Relaxed surfaces of AgCa2TaO6 (P21/m)

Miller indices refer to the conventional cell with roughly a = 5.9 Å, b = 7.6 Å, c = 6.1 Å, beta = 100.9°. A slab's termination, or an adsorbate's site, needn't be the most stable one. Unless it was free, the lattice is the bulk crystal's, which may come from another functional.

A (12-1) slab (8 Ag, 16 Ca, 48 O and 8 Ta atoms), relaxed in r2SCAN:
80
Lattice="7.4019 0 0 0.1262 11.928 0 0 0 26.6908" pbc="T T F"
O 2.844 1.124 7.64
O 6.757 7.334 7.931
O 3.791 10.133 7.866
O 3.864 4.226 8.064
O 1.924 6.419 8.438
O 0.227 4.092 8.54
O 5.447 0.651 8.637
Ca 2.197 2.991 8.71
Ta 3.708 11.768 8.767
Ca 5.602 3.143 8.905
Ta 0.089 5.977 8.9
Ca 5.389 8.912 8.866
Ag 7.282 0.003 9.114
Ag 3.796 5.898 9.054
Ca 1.937 8.848 9.094
O 1.817 11.139 9.354
O 5.645 5.422 9.724
O 3.776 7.746 9.922
O 3.124 1.383 10.272
O 7.053 9.39 10.293
O 4.245 10.759 10.467
O 0.479 6.649 10.669
O 3.075 4.042 11.038
O 0.083 0.579 11.066
O 5.496 2.742 11.217
O 1.944 8.975 11.609
Ca 2.296 11.438 11.705
Ta 3.59 2.347 11.834
Ag 3.839 8.337 11.838
Ta 7.467 8.297 11.832
Ca 5.866 11.321 11.929
Ag 7.327 2.363 11.967
Ca 5.197 5.188 12.032
O 5.629 7.534 12.092
Ca 1.568 5.291 12.161
O 1.779 2.039 12.664
O 4.135 0.745 12.819
O 7.162 4.14 12.894
O 7.014 9.678 13.123
O 0.507 7.076 13.306
O 3.257 5.996 13.385
O 4.152 3.394 13.568
O 4.003 8.932 13.797
O 6.904 0.399 13.872
O 1.985 11.033 14.027
Ca 2.196 7.781 14.529
O 5.537 5.538 14.598
Ca 5.969 7.884 14.659
Ag 3.839 10.708 14.723
Ca 5.3 1.751 14.762
Ag 7.327 4.735 14.853
Ta 3.699 4.774 14.859
Ta 0.174 10.724 14.857
Ca 1.468 1.633 14.986
O 1.82 4.096 15.082
O 5.67 10.33 15.474
O 3.555 0.565 15.625
O 0.689 9.029 15.653
O 3.285 6.423 16.022
O 6.921 2.313 16.224
O 4.112 3.682 16.398
O 0.64 11.688 16.419
O 7.39 5.326 16.769
O 5.521 7.65 16.967
O 1.947 1.933 17.337
Ag 3.758 1.14 17.577
Ca 1.827 4.224 17.597
Ag 7.37 7.173 17.636
Ca 5.777 4.16 17.824
Ta 3.675 7.095 17.791
Ca 5.564 9.929 17.786
Ta 0.056 1.304 17.923
Ca 1.567 10.081 17.981
O 5.593 0.493 18.054
O 3.537 8.98 18.151
O 1.84 6.653 18.252
O 7.302 8.845 18.627
O 7.374 2.939 18.825
O 4.409 5.737 18.76
O 0.794 0.02 19.051

A (010) slab (8 Ag, 16 Ca, 48 O and 8 Ta atoms), relaxed in r2SCAN:
80
Lattice="7.4019 0 0 0.1262 9.2605 0 0 0 30.056" pbc="T T F"
O 5.109 8.543 6.696
Ag 7.186 8.761 7.436
O 2.002 8.103 7.603
Ta 3.626 9.069 7.639
O 3.306 1.622 7.864
O 4.531 4.666 8.602
O 7.152 0.921 9.305
O 0.606 4.4 9.349
O 4.301 8.664 9.342
Ca 1.571 2.321 9.364
O 3.485 5.064 9.432
Ca 5.167 2.271 9.471
Ca 1.623 6.705 9.513
Ca 5.258 6.599 9.62
O 3.257 1.817 10.778
O 7.062 6.519 10.817
O 1.943 8.632 10.791
O 5.615 3.969 10.992
Ta 0.114 4.588 11.146
Ag 7.353 0.11 11.157
Ta 3.77 9.24 11.277
Ag 3.734 4.595 11.431
O 5.498 0.782 11.486
O 1.903 5.425 11.639
O 4.277 7.381 11.633
O 0.605 2.802 11.65
O 0.303 8.522 13.046
O 3.141 0.239 13.108
Ca 5.955 2.54 13.133
Ca 5.983 7.038 13.134
Ca 2.204 2.358 13.215
O 6.928 4.931 13.151
Ca 2.265 7.14 13.213
O 3.948 3.811 13.293
O 5.533 0.715 14.597
O 4.286 7.382 14.64
O 0.533 2.814 14.665
O 1.932 5.359 14.759
Ag 7.395 0.019 14.921
Ta 7.444 4.669 14.984
Ag 3.771 4.611 15.135
Ta 3.848 9.222 15.072
O 1.959 8.532 15.297
O 3.231 1.816 15.391
O 7.006 6.508 15.416
O 5.632 3.915 15.459
O 7.218 0.82 16.763
Ca 1.56 2.272 16.841
Ca 1.625 6.75 16.843
Ca 5.211 2.09 16.923
O 0.623 4.391 16.948
Ca 5.309 6.853 16.921
O 4.364 8.96 16.905
O 3.587 5.369 17.01
O 3.159 1.829 18.405
O 7.015 6.51 18.423
O 1.987 8.466 18.417
Ag 0.03 0.035 18.625
O 5.668 3.848 18.57
Ta 0.121 4.651 18.779
Ta 3.65 0.042 18.91
Ag 3.813 4.52 18.899
O 5.551 0.662 19.064
O 4.23 7.371 19.239
O 0.507 2.813 19.278
O 1.947 5.259 19.265
Ca 6.034 7.292 20.436
Ca 2.267 7.186 20.543
Ca 5.999 2.359 20.585
O 0.405 8.826 20.624
O 3.158 0.23 20.707
Ca 2.193 2.309 20.692
O 6.991 5.227 20.713
O 4.014 3.709 20.751
O 6.761 9.225 21.454
O 0.458 3.008 22.192
Ta 0.264 4.822 22.417
O 1.888 5.787 22.453
Ag 4.106 5.13 22.62
O 6.183 5.347 23.36

A (10-1) slab (6 Ag, 12 Ca, 36 O and 6 Ta atoms), relaxed in r2SCAN:
60
Lattice="7.4019 0 0 0 7.518 0 0 0 28.7584" pbc="T T F"
O 6.981 4.177 7.909
Ca 1.328 5.638 7.899
O 6.981 7.1 7.909
Ca 5.45 5.638 8.314
O 3.335 5.638 8.991
O 1.769 0.318 9.09
O 1.769 3.441 9.09
O 6.634 1.879 9.598
Ta 7.344 0.107 9.737
Ta 7.344 3.652 9.737
Ag 3.575 0.03 9.796
Ag 3.575 3.729 9.796
O 0.332 5.638 10.053
O 5.438 4.198 10.347
O 5.438 7.079 10.347
O 3.787 1.879 10.601
O 0.361 0.369 11.629
O 0.361 3.39 11.629
Ca 5.794 1.879 11.906
Ca 2.022 1.879 12.048
Ca 1.399 5.638 12.102
Ca 5.123 5.638 12.242
O 3.1 4.133 12.529
O 3.1 7.144 12.529
O 5.428 0.326 13.644
O 5.428 3.433 13.644
O 7.09 5.638 13.625
O 3.029 1.879 14.116
Ta 3.575 0 14.379
Ag 7.276 0 14.379
Ta 3.575 3.759 14.379
Ag 7.276 3.759 14.379
O 4.121 5.638 14.642
O 0.059 1.879 15.134
O 1.722 4.085 15.114
O 1.722 7.192 15.114
O 4.049 0.374 16.229
O 4.049 3.385 16.229
Ca 2.027 1.879 16.516
Ca 5.751 1.879 16.656
Ca 5.127 5.638 16.71
Ca 1.355 5.638 16.852
O 6.789 4.128 17.129
O 6.789 7.149 17.129
O 3.363 5.638 18.158
O 1.711 0.439 18.411
O 1.711 3.32 18.411
O 6.817 1.879 18.705
Ag 3.575 3.789 18.962
Ta 7.207 3.866 19.022
Ta 7.207 7.411 19.022
Ag 3.575 7.488 18.962
O 0.515 5.638 19.16
O 5.38 4.077 19.669
O 5.38 7.2 19.669
O 3.814 1.879 19.767
Ca 1.7 1.879 20.445
O 0.169 0.418 20.849
O 0.169 3.341 20.849
Ca 5.822 1.879 20.86

A (001) slab (4 Ag, 8 Ca, 24 O and 4 Ta atoms), relaxed in r2SCAN with the first 16 atoms held:
40
Lattice="5.8884 0 0 0 7.518 0 0 0 26.6607" pbc="T T F"
Ta 2.286 0 11.422
Ta 2.286 3.759 11.422
O 2.844 1.879 11.692
Ca 5.369 5.638 11.722
O 0.545 0.375 12.201
O 0.545 3.384 12.201
O 2.86 4.102 13.33
O 2.86 7.175 13.33
Ca 1.567 1.879 13.93
O 5.293 5.638 14.006
Ag 4.573 0 14.333
Ag 4.573 3.759 14.333
O 3.853 1.879 14.659
Ca 1.691 5.638 14.735
O 0.397 0.343 15.335
O 0.397 3.416 15.335
O 3.922 7.196 7.681
O 0.482 5.659 8.193
Ca 2.915 1.592 8.358
Ag 5.673 7.489 8.556
Ag 5.739 3.837 8.796
O 5.04 1.897 8.88
Ca 2.731 5.723 8.919
O 1.88 3.439 9.439
O 1.582 0.289 9.556
O 4.055 4.147 10.591
O 4.008 7.156 10.656
O 1.729 5.625 11.149
Ca 5.088 1.841 11.173
O 2.785 4.474 16.337
O 0.352 5.71 16.92
O 1.478 1.932 17.103
Ta 0.765 0.099 17.269
Ta 0.941 3.817 17.262
Ca 3.573 1.956 18.016
Ca 3.978 5.548 18.014
O 2.434 7.238 18.003
O 5.237 3.552 18.189
O 5.197 0.321 18.352
O 2.283 3.994 18.619

A (10-1) slab (10 Ag, 20 Ca, 60 O and 10 Ta atoms), relaxed in r2SCAN with the first 36 atoms held:
100
Lattice="7.4019 0 0 0 7.518 0 0 0 38.0188" pbc="T T F"
O 4.131 5.638 14.651
O 0.062 1.879 15.147
O 1.72 4.102 15.107
O 1.72 7.175 15.107
O 4.038 0.375 16.23
O 4.038 3.384 16.23
Ca 2.048 1.879 16.495
Ca 5.715 1.879 16.618
Ca 5.072 5.638 16.77
Ca 1.338 5.638 16.894
O 6.749 4.134 17.159
O 6.749 7.143 17.159
O 3.323 5.638 18.241
O 1.665 0.343 18.282
O 1.665 3.416 18.282
O 6.657 1.879 18.738
Ag 3.512 0 19.009
Ta 7.213 0 19.009
Ag 3.512 3.759 19.009
Ta 7.213 3.759 19.009
O 0.367 5.638 19.281
O 5.358 4.102 19.737
O 5.358 7.175 19.737
O 3.7 1.879 19.777
O 0.274 0.375 20.86
O 0.274 3.384 20.86
Ca 5.685 1.879 21.125
Ca 1.951 1.879 21.248
Ca 1.308 5.638 21.401
Ca 4.976 5.638 21.524
O 2.985 4.134 21.789
O 2.985 7.143 21.789
O 5.303 0.343 22.912
O 5.303 3.416 22.912
O 6.961 5.638 22.872
O 2.893 1.879 23.368
O 6.984 4.177 7.913
Ca 1.33 5.638 7.903
O 6.984 7.1 7.913
Ca 5.452 5.638 8.317
O 3.338 5.638 8.993
O 1.771 0.318 9.093
O 1.771 3.441 9.093
O 6.638 1.879 9.604
Ta 7.347 0.107 9.741
Ta 7.347 3.652 9.741
Ag 3.577 0.029 9.799
Ag 3.577 3.73 9.799
O 0.335 5.638 10.057
O 5.441 4.198 10.35
O 5.441 7.079 10.35
O 3.79 1.879 10.603
O 0.363 0.368 11.634
O 0.363 3.391 11.634
Ca 5.796 1.879 11.911
Ca 2.025 1.879 12.05
Ca 1.401 5.638 12.107
Ca 5.125 5.638 12.242
O 3.106 4.135 12.528
O 3.106 7.142 12.528
O 7.087 5.638 13.622
O 5.427 0.331 13.652
O 5.427 3.428 13.652
O 3.028 1.879 14.12
Ta 3.571 3.766 14.381
Ag 7.275 3.762 14.383
Ta 3.571 7.511 14.381
Ag 7.275 7.515 14.383
Ta 3.453 0.007 23.638
Ag 7.151 0.003 23.636
Ta 3.453 3.752 23.638
Ag 7.151 3.756 23.636
O 3.995 5.638 23.899
O 7.338 1.879 24.397
O 1.596 4.09 24.366
O 1.596 7.187 24.366
O 3.917 0.376 25.491
O 3.917 3.383 25.491
Ca 1.898 1.879 25.777
Ca 5.622 1.879 25.911
Ca 4.998 5.638 25.969
Ca 1.228 5.638 26.108
O 6.66 4.127 26.385
O 6.66 7.15 26.385
O 3.234 5.638 27.416
O 1.583 0.439 27.669
O 1.583 3.32 27.669
O 6.688 1.879 27.961
Ag 3.446 3.788 28.22
Ag 3.446 7.489 28.22
Ta 7.078 3.866 28.278
Ta 7.078 7.411 28.278
O 0.386 5.638 28.415
O 5.252 4.077 28.926
O 5.252 7.2 28.926
O 3.686 1.879 29.025
Ca 1.571 1.879 29.702
O 0.04 0.418 30.105
Ca 5.693 1.879 30.116
O 0.04 3.341 30.105

A (12-1) slab (12 Ag, 24 Ca, 72 O and 12 Ta atoms), relaxed in r2SCAN with the first 44 atoms held:
120
Lattice="7.4019 0 0 0.1262 11.928 0 0 0 32.5275" pbc="T T F"
O 6.909 9.729 13.174
O 3.237 5.939 13.347
O 0.527 7.133 13.344
O 4.257 3.343 13.517
O 3.952 8.922 13.83
O 6.875 0.448 13.93
O 1.918 11.051 14.08
O 5.556 5.519 14.612
Ca 5.938 7.876 14.679
Ta 3.701 4.738 14.805
Ag 7.402 4.738 14.805
Ca 2.203 7.78 14.757
Ag 3.764 10.702 14.805
Ta 7.465 10.702 14.805
Ca 1.464 1.601 14.931
Ca 5.199 1.697 14.853
O 1.846 3.958 14.997
O 5.61 10.353 15.529
O 0.527 9.029 15.68
O 3.449 0.555 15.78
O 3.145 6.134 16.092
O 6.875 2.344 16.265
O 4.164 3.538 16.262
O 0.619 11.676 16.435
O 0.188 5.327 16.748
O 3.237 8.781 16.848
O 5.556 7.457 16.998
O 1.792 1.924 17.53
Ca 2.174 4.281 17.597
Ag 3.638 1.144 17.723
Ta 7.339 1.144 17.723
Ca 5.841 4.185 17.675
Ta 3.701 7.108 17.723
Ag 7.402 7.108 17.723
Ca 5.228 9.935 17.849
Ca 1.561 10.031 17.771
O 5.484 0.363 17.916
O 1.846 6.759 18.448
O 4.164 5.434 18.598
O 7.213 8.889 18.698
O 6.783 2.539 19.011
O 3.237 10.677 19.183
O 0.527 11.871 19.181
O 4.257 8.081 19.353
O 2.782 1.147 7.636
O 6.71 7.375 7.944
O 3.744 10.15 7.87
O 3.826 4.261 8.072
O 0.201 4.136 8.536
O 1.886 6.459 8.482
O 5.428 0.655 8.606
Ca 2.172 3.017 8.746
Ta 3.68 11.804 8.751
Ca 5.577 3.165 8.875
Ta 7.447 6.018 8.905
Ca 5.35 8.969 8.913
Ag 7.266 0.029 9.11
Ag 3.765 5.929 9.072
Ca 1.933 8.884 9.122
O 1.794 11.167 9.367
O 5.614 5.442 9.726
O 3.756 7.765 9.961
O 3.152 1.383 10.254
O 7.003 9.446 10.365
O 4.219 10.753 10.444
O 0.411 6.707 10.685
O 3.032 4.02 11.034
O 0.07 0.581 11.069
O 5.506 2.728 11.17
O 1.905 9.012 11.618
Ca 2.294 11.46 11.724
Ta 3.616 2.345 11.834
Ag 7.335 2.37 11.949
Ag 3.797 8.346 11.888
Ta 7.442 8.313 11.868
Ca 5.823 11.346 11.893
Ca 5.204 5.189 12.025
Ca 1.562 5.343 12.107
O 5.602 7.551 12.153
O 1.779 1.997 12.64
O 4.091 0.72 12.817
O 7.19 4.163 12.851
O 3.849 1.72 19.677
O 6.949 5.162 19.71
O 1.859 3.885 19.888
Ca 2.076 0.54 20.421
O 5.564 10.259 20.375
Ca 5.836 0.693 20.503
Ag 3.705 3.512 20.578
Ca 5.343 6.465 20.634
Ag 7.368 9.464 20.64
Ta 7.424 3.537 20.693
Ta 3.724 9.497 20.659
Ca 1.47 6.35 20.803
O 1.859 8.798 20.91
O 5.534 3.154 21.358
O 0.606 1.862 21.494
O 3.568 5.302 21.458
O 3.353 11.103 21.843
O 6.947 7.057 22.084
O 4.163 8.364 22.162
O 0.486 4.499 22.274
O 7.41 10.045 22.566
O 5.426 0.44 22.801
O 1.97 6.643 23.161
Ag 3.774 5.853 23.418
Ca 1.831 8.926 23.405
Ag 7.401 11.881 23.455
Ca 5.816 8.842 23.614
Ta 3.719 11.792 23.623
Ca 5.463 2.717 23.653
Ca 1.466 2.865 23.782
Ta 0.084 6.006 23.776
O 5.612 5.228 23.922
O 3.437 1.746 23.991
O 1.878 11.351 24.046
O 7.214 1.621 24.456
O 4.456 10.435 24.584
O 7.422 7.66 24.658
O 0.856 4.735 24.892

A (001) slab (4 Ag, 8 Ca, 24 O and 4 Ta atoms), relaxed in r2SCAN with the first 18 atoms held:
40
Lattice="5.888 0 0 0 7.5187 0 0 0 25.5352" pbc="T T F"
Ca 2.881 1.88 10.797
O 0.719 5.639 10.876
Ag 0 0 11.2
Ag 0 3.759 11.2
O 5.169 1.88 11.523
Ca 3.007 5.639 11.603
O 1.711 0.342 12.204
O 1.711 3.417 12.204
O 4.027 4.134 13.332
O 4.027 7.144 13.332
Ca 5.093 1.88 13.809
O 1.732 5.639 13.842
Ta 2.287 0 14.111
Ta 2.287 3.759 14.111
O 2.842 1.88 14.379
Ca 5.369 5.639 14.412
O 0.546 0.374 14.89
O 0.546 3.385 14.89
O 5.145 3.971 7.278
O 5.145 7.307 7.278
Ca 0.295 1.88 7.543
O 3.035 5.639 7.985
Ca 0.754 5.639 8.208
O 1.816 0.407 8.312
O 1.816 3.352 8.312
Ta 3.645 3.822 8.385
Ta 3.645 7.456 8.385
O 4.09 1.88 8.599
O 4.058 4.114 10.187
O 4.058 7.164 10.187
O 2.898 4.1 15.989
O 2.898 7.178 15.989
O 5.269 5.639 16.625
Ca 1.641 1.88 16.711
Ag 4.668 0.022 16.99
Ag 4.668 3.738 16.99
O 3.972 1.88 17.262
Ca 1.516 5.639 17.268
O 0.53 0.196 17.836
O 0.53 3.564 17.836
